Relaxed surfaces of HfTi7N8 (Fm-3m)

Miller indices refer to the conventional cell with roughly a = 8.6 Å. A slab's termination, or an adsorbate's site, needn't be the most stable one. Unless it was free, the lattice is the bulk crystal's, which may come from another functional.

A (100) slab (2 Hf, 16 N and 14 Ti atoms), relaxed in RPBE with the first 16 atoms held:
32
Lattice="6.1092 0 0 0 6.1092 0 0 0 21.5154" pbc="T T F"
N 1.551 1.551 6.195
N 4.558 1.551 6.195
N 1.551 4.558 6.195
N 4.558 4.558 6.195
Hf 0 0 6.305
Ti 3.055 0 6.406
Ti 0 3.055 6.406
Ti 3.055 3.055 6.386
N 0 0 8.446
N 3.055 0 8.41
Ti 1.527 1.527 8.41
Ti 4.582 1.527 8.41
N 0 3.055 8.41
N 3.055 3.055 8.374
Ti 1.527 4.582 8.41
Ti 4.582 4.582 8.41
Ti 3.055 0 10.53
Ti 0 3.055 10.53
Hf 3.055 3.055 10.546
Ti 0 0 10.573
N 1.501 1.501 10.585
N 4.608 1.501 10.585
N 1.501 4.608 10.585
N 4.608 4.608 10.585
Ti 1.507 1.507 12.603
Ti 4.602 1.507 12.603
Ti 1.507 4.602 12.603
Ti 4.602 4.602 12.603
N 3.055 0 12.749
N 0 3.055 12.749
N 0 0 12.789
N 3.055 3.055 12.795

A (100) slab with H added as an adsorbate (1 H, 2 Hf, 16 N and 14 Ti atoms), relaxed in RPBE with the first 16 atoms held:
33
Lattice="6.1092 0 0 0 6.1092 0 0 0 21.5154" pbc="T T F"
N 0 0 6.23
N 3.055 3.055 6.212
N 3.055 0 6.256
N 0 3.055 6.256
Ti 1.507 1.507 6.412
Ti 4.602 1.507 6.412
Ti 1.507 4.602 6.412
Ti 4.602 4.602 6.412
Ti 0 0 8.446
Ti 3.055 0 8.446
N 1.502 1.502 8.446
N 4.607 1.502 8.446
Ti 0 3.055 8.446
Hf 3.055 3.055 8.446
N 1.502 4.607 8.446
N 4.607 4.607 8.446
N 0 0 10.634
N 3.055 0 10.611
Ti 1.48 1.48 10.583
Ti 4.629 1.48 10.583
N 0 3.054 10.611
Ti 1.48 4.629 10.583
Ti 4.629 4.629 10.583
N 3.055 3.054 10.652
Ti 3.055 0 12.605
Ti 0 3.054 12.605
Ti 3.055 3.054 12.597
N 1.553 1.552 12.768
N 4.556 1.552 12.768
N 1.553 4.556 12.768
N 4.556 4.556 12.768
Hf 0 0 13.064
H 0 0 14.956

A (100) slab with H added as an adsorbate (1 H, 2 Hf, 16 N and 14 Ti atoms), relaxed in RPBE with the first 16 atoms held:
33
Lattice="6.1092 0 0 0 6.1092 0 0 0 21.5154" pbc="T T F"
N 0 0 6.23
N 3.055 3.055 6.212
N 3.055 0 6.256
N 0 3.055 6.256
Ti 1.507 1.507 6.412
Ti 4.602 1.507 6.412
Ti 1.507 4.602 6.412
Ti 4.602 4.602 6.412
Ti 0 0 8.446
Ti 3.055 0 8.446
N 1.502 1.502 8.446
N 4.607 1.502 8.446
Ti 0 3.055 8.446
Hf 3.055 3.055 8.446
N 1.502 4.607 8.446
N 4.607 4.607 8.446
N 3.055 0 10.614
Ti 1.493 1.563 10.587
Ti 4.617 1.563 10.587
N 0 3.055 10.605
Ti 1.493 4.546 10.587
Ti 4.617 4.546 10.587
N 0 0 10.658
N 3.055 3.055 10.65
Ti 3.055 0 12.584
Ti 3.055 3.055 12.635
Hf 0 0 12.772
N 1.568 1.536 12.779
N 4.541 1.536 12.779
Ti 0 3.055 12.826
N 1.568 4.573 12.779
N 4.541 4.573 12.779
H 0 3.055 14.602

A (100) slab with N added as an adsorbate (2 Hf, 17 N and 14 Ti atoms), relaxed in RPBE with the first 16 atoms held:
33
Lattice="6.1092 0 0 0 6.1092 0 0 0 21.5154" pbc="T T F"
N 0 0 6.23
N 3.055 3.055 6.212
N 3.055 0 6.256
N 0 3.055 6.256
Ti 1.507 1.507 6.412
Ti 4.602 1.507 6.412
Ti 1.507 4.602 6.412
Ti 4.602 4.602 6.412
Ti 0 0 8.446
Ti 3.055 0 8.446
N 1.502 1.502 8.446
N 4.607 1.502 8.446
Ti 0 3.055 8.446
Hf 3.055 3.055 8.446
N 1.502 4.607 8.446
N 4.607 4.607 8.446
N 3.055 0.018 10.602
Ti 1.436 1.533 10.576
Ti 4.673 1.533 10.576
N 0 3.048 10.635
N 3.055 3.031 10.643
Ti 1.444 4.579 10.579
Ti 4.665 4.579 10.579
N 0 0.006 10.695
Ti 3.055 0.006 12.55
Ti 3.055 3.031 12.585
N 1.667 4.591 12.601
N 4.442 4.591 12.601
N 1.572 1.525 12.846
N 4.537 1.525 12.846
Hf 0 6.037 13.089
Ti 0 3.225 13.158
N 0 4.417 14.469

A (100) slab with N added as an adsorbate (2 Hf, 17 N and 14 Ti atoms), relaxed in RPBE with the first 16 atoms held:
33
Lattice="6.1092 0 0 0 6.1092 0 0 0 21.5154" pbc="T T F"
N 1.551 1.551 6.195
N 4.558 1.551 6.195
N 1.551 4.558 6.195
N 4.558 4.558 6.195
Hf 0 0 6.305
Ti 3.055 0 6.406
Ti 0 3.055 6.406
Ti 3.055 3.055 6.386
N 0 0 8.446
N 3.055 0 8.41
Ti 1.527 1.527 8.41
Ti 4.582 1.527 8.41
N 0 3.055 8.41
N 3.055 3.055 8.374
Ti 1.527 4.582 8.41
Ti 4.582 4.582 8.41
Ti 0.019 0 10.55
Ti 3.009 0 10.512
Ti 0.012 3.055 10.518
N 1.504 1.505 10.611
N 4.605 1.502 10.582
Hf 3.035 3.055 10.557
N 1.504 4.604 10.611
N 4.605 4.607 10.582
Ti 4.677 1.563 12.576
Ti 4.677 4.546 12.576
N 6.024 0 12.692
Ti 1.493 1.485 12.721
Ti 1.493 4.624 12.721
N 3.158 0 12.786
N 0.02 3.055 12.789
N 3.086 3.055 12.789
N 2.277 0 13.874

A (100) slab with N added as an adsorbate (2 Hf, 17 N and 14 Ti atoms), relaxed in RPBE with the first 16 atoms held:
33
Lattice="6.1092 0 0 0 6.1092 0 0 0 21.5154" pbc="T T F"
N 0 0 6.23
N 3.055 3.055 6.212
N 3.055 0 6.256
N 0 3.055 6.256
Ti 1.507 1.507 6.412
Ti 4.602 1.507 6.412
Ti 1.507 4.602 6.412
Ti 4.602 4.602 6.412
Ti 0 0 8.446
Ti 3.055 0 8.446
N 1.502 1.502 8.446
N 4.607 1.502 8.446
Ti 0 3.055 8.446
Hf 3.055 3.055 8.446
N 1.502 4.607 8.446
N 4.607 4.607 8.446
Ti 1.476 1.524 10.57
Ti 4.615 1.526 10.566
N 0.003 3.057 10.639
N 3.053 3.058 10.639
Ti 1.486 4.581 10.564
Ti 4.6 4.584 10.57
N 3.05 6.106 10.598
N 0.004 6.105 10.654
Ti 3.122 3.095 12.593
Ti 3.103 6.068 12.567
N 4.488 1.534 12.697
Ti 6.09 3.022 12.739
Hf 6.106 0.006 12.842
N 1.654 1.562 12.81
N 1.57 4.572 12.785
N 4.576 4.558 12.85
N 0.815 1.666 13.976

A (100) slab (2 Hf, 16 N and 14 Ti atoms), relaxed in RPBE with the first 16 atoms held:
32
Lattice="6.1092 0 0 0 6.1092 0 0 0 21.5154" pbc="T T F"
N 0 0 6.23
N 3.055 3.055 6.212
N 3.055 0 6.256
N 0 3.055 6.256
Ti 1.507 1.507 6.412
Ti 4.602 1.507 6.412
Ti 1.507 4.602 6.412
Ti 4.602 4.602 6.412
Ti 0 0 8.446
Ti 3.055 0 8.446
N 1.502 1.502 8.446
N 4.607 1.502 8.446
Ti 0 3.055 8.446
Hf 3.055 3.055 8.446
N 1.502 4.607 8.446
N 4.607 4.607 8.446
N 0 0 10.643
N 3.055 0 10.611
Ti 1.531 1.533 10.585
Ti 4.578 1.533 10.585
N 0 3.055 10.608
N 3.055 3.055 10.641
Ti 1.531 4.576 10.585
Ti 4.578 4.576 10.585
Ti 3.055 0.003 12.61
Ti 0 3.054 12.61
Ti 3.055 3.054 12.626
Hf 0 0.001 12.741
N 1.551 1.552 12.819
N 4.558 1.552 12.819
N 1.552 4.558 12.819
N 4.557 4.558 12.819

A (100) slab with OH added as an adsorbate (1 H, 2 Hf, 16 N, 1 O and 14 Ti atoms), relaxed in RPBE with the first 16 atoms held:
34
Lattice="6.1092 0 0 0 6.1092 0 0 0 21.5154" pbc="T T F"
N 0 0 6.23
N 3.055 3.055 6.212
N 3.055 0 6.256
N 0 3.055 6.256
Ti 1.507 1.507 6.412
Ti 4.602 1.507 6.412
Ti 1.507 4.602 6.412
Ti 4.602 4.602 6.412
Ti 0 0 8.446
Ti 3.055 0 8.446
N 1.502 1.502 8.446
N 4.607 1.502 8.446
Ti 0 3.055 8.446
Hf 3.055 3.055 8.446
N 1.502 4.607 8.446
N 4.607 4.607 8.446
N 3.055 0 10.601
Ti 1.477 1.478 10.574
Ti 4.633 1.477 10.576
N 0 3.055 10.602
Ti 1.477 4.632 10.574
Ti 4.633 4.632 10.576
N 0 0 10.66
N 3.055 3.055 10.653
Ti 3.052 0 12.584
Ti 0.003 3.055 12.586
Ti 3.054 3.055 12.588
N 1.552 1.551 12.758
N 4.556 1.551 12.762
N 1.552 4.558 12.758
N 4.556 4.558 12.762
Hf 6.106 0 13.156
O 0.03 0 15.131
H 5.564 0 15.902

A (100) slab with OH added as an adsorbate (1 H, 2 Hf, 16 N, 1 O and 14 Ti atoms), relaxed in RPBE with the first 16 atoms held:
34
Lattice="6.1092 0 0 0 6.1092 0 0 0 21.5154" pbc="T T F"
N 1.551 1.551 6.196
N 4.558 1.551 6.196
N 1.551 4.558 6.196
N 4.558 4.558 6.196
Hf 0 0 6.305
Ti 3.055 0 6.406
Ti 0 3.055 6.406
Ti 3.055 3.055 6.386
N 0 0 8.446
N 3.055 0 8.41
Ti 1.527 1.527 8.41
Ti 4.582 1.527 8.41
N 0 3.055 8.41
N 3.055 3.055 8.374
Ti 1.527 4.582 8.41
Ti 4.582 4.582 8.41
Ti 3.082 0.022 10.528
Ti 6.087 3.027 10.528
Ti 6.084 0.025 10.562
N 1.5 1.501 10.586
N 4.607 1.503 10.613
Hf 3.075 3.034 10.563
N 1.502 4.607 10.598
N 4.608 4.61 10.586
Ti 1.477 1.497 12.599
Ti 1.512 4.597 12.583
Ti 4.612 4.632 12.599
N 0.002 3.078 12.7
N 3.031 6.107 12.7
N 3.031 3.078 12.796
N 0.003 6.106 12.761
Ti 4.559 1.55 12.982
O 4.597 1.512 14.855
H 4.027 2.082 15.392

A (100) slab (3 Hf, 24 N and 21 Ti atoms), relaxed in r2SCAN with the first 16 atoms held:
48
Lattice="6.0474 0 0 0 6.0474 0 0 0 25.7262" pbc="T T F"
N 0 0 11.848
N 3.024 0 11.812
Ti 1.512 1.512 11.812
Ti 4.536 1.512 11.812
N 0 3.024 11.812
N 3.024 3.024 11.776
Ti 1.512 4.536 11.812
Ti 4.536 4.536 11.812
Ti 0 0 13.95
Ti 3.024 0 13.95
N 1.486 1.486 13.95
N 4.561 1.486 13.95
Ti 0 3.024 13.95
Hf 3.024 3.024 13.95
N 1.486 4.561 13.95
N 4.561 4.561 13.95
N 0 0 7.483
N 3.024 0 7.512
N 0 3.024 7.512
N 3.024 3.024 7.499
Ti 1.529 1.529 7.67
Ti 4.518 1.529 7.67
Ti 1.529 4.518 7.67
Ti 4.518 4.518 7.67
Hf 0 0 9.697
Ti 3.024 0 9.705
N 1.537 1.537 9.669
N 4.511 1.537 9.669
Ti 0 3.024 9.705
Ti 3.024 3.024 9.694
N 1.537 4.511 9.669
N 4.511 4.511 9.669
N 0 0 16.113
N 3.024 0 16.082
Ti 1.513 1.513 16.059
Ti 4.534 1.513 16.059
N 0 3.024 16.082
N 3.024 3.024 16.119
Ti 1.513 4.534 16.059
Ti 4.534 4.534 16.059
Ti 3.024 0 18.059
Ti 0 3.024 18.059
Ti 3.024 3.024 18.079
Hf 0 0 18.197
N 1.537 1.537 18.267
N 4.511 1.537 18.267
N 1.537 4.511 18.267
N 4.511 4.511 18.267
